Relaxed point defects in SeCa2As2AlLi (P2/m)

Each is one defect in a periodic cell, named by the atoms that it adds and removes. Nearby atoms may have rearranged, and its site needn't be the most stable one. Unless it was free, the lattice is the bulk crystal's, which may come from another functional.

One Se vacancy (Al12As24Ca24Li12Se11), relaxed in r2SCAN:
83
Lattice="-4.8218 0 -10.4136 -9.6436 -12.4337 -20.8271 -4.9847 0 20.7674" pbc="T T T"
Li -13.266 -10.365 -25.161
Se -13.294 -10.364 -20.844
Se -9.644 -8.307 -20.827
Ca -10.874 -10.381 -19.117
As -8.482 -10.363 -17.346
As -12.025 -8.295 -17.268
As -8.483 -6.217 -17.335
Li -13.336 -10.362 -16.53
Al -9.664 -8.29 -16.505
Li -15.758 -10.362 -14.77
Al -12.113 -8.291 -14.775
Li -8.443 -6.217 -14.745
As -9.751 -8.291 -14.016
As -13.295 -10.36 -13.94
Ca -10.901 -10.362 -12.165
Ca -10.903 -6.217 -12.167
Ca -7.253 -8.288 -12.128
Ca -7.253 -4.145 -12.128
Se -15.8 -10.364 -10.457
Se -12.136 -8.29 -10.443
Se -8.481 -6.217 -10.43
Se -4.822 -4.127 -10.414
Ca -13.371 -10.362 -8.722
Ca -9.709 -8.29 -8.729
Ca -6.056 -6.217 -8.698
Ca -9.709 -4.144 -8.729
Ca -6.052 -2.053 -8.704
As -10.976 -10.36 -6.947
As -14.52 -8.291 -6.871
As -10.976 -6.217 -6.944
As -7.203 -4.138 -6.854
As -3.661 -2.071 -6.932
Li -15.827 -10.365 -6.14
Al -12.159 -8.291 -6.112
Li -8.51 -6.217 -6.12
Al -4.843 -4.143 -6.092
Al -4.846 0 -6.103
Al -14.607 -8.29 -4.381
Li -10.94 -6.217 -4.353
Al -7.292 -4.143 -4.361
Li -3.623 -2.069 -4.334
As -12.247 -8.295 -3.619
As -4.93 -4.143 -3.603
As -4.928 0 -3.604
As -15.789 -10.363 -3.541
As -8.474 -6.217 -3.53
As -8.474 -2.074 -3.526
Ca -13.398 -10.381 -1.769
Ca -13.394 -6.217 -1.775
Ca -6.079 -2.072 -1.751
Ca -9.741 -8.29 -1.744
Ca -9.741 -4.144 -1.744
Ca -2.43 0 -1.713
Se -10.97 -6.217 -0.043
Se -7.314 -4.143 -0.03
Se -3.65 -2.07 -0.017
Ca -12.197 -8.288 1.655
Ca -8.547 -6.217 1.694
Ca -12.197 -4.145 1.655
Ca -8.549 -2.072 1.691
Ca -4.885 0 1.684
As -9.699 -4.143 3.543
As -6.155 -2.074 3.467
As -2.387 0 3.561
Li -11.007 -6.217 4.271
Al -7.337 -4.143 4.302
Li -3.692 -2.071 4.297
Al -7.335 0 4.3
Al -9.786 -4.143 6.032
Li -6.114 -2.071 6.057
Al -2.471 0 6.054
As -7.425 -4.138 6.795
As -7.42 0 6.793
As -10.967 -6.217 6.862
As -10.968 -2.071 6.872
Ca -8.576 -2.053 8.644
Ca -4.922 0 8.67
Se -6.156 -2.07 10.37
Se -2.492 0 10.384
Ca -7.376 0 12.067
As -4.879 0 13.957
Li -6.184 -2.069 14.687
Al -4.96 0 16.457
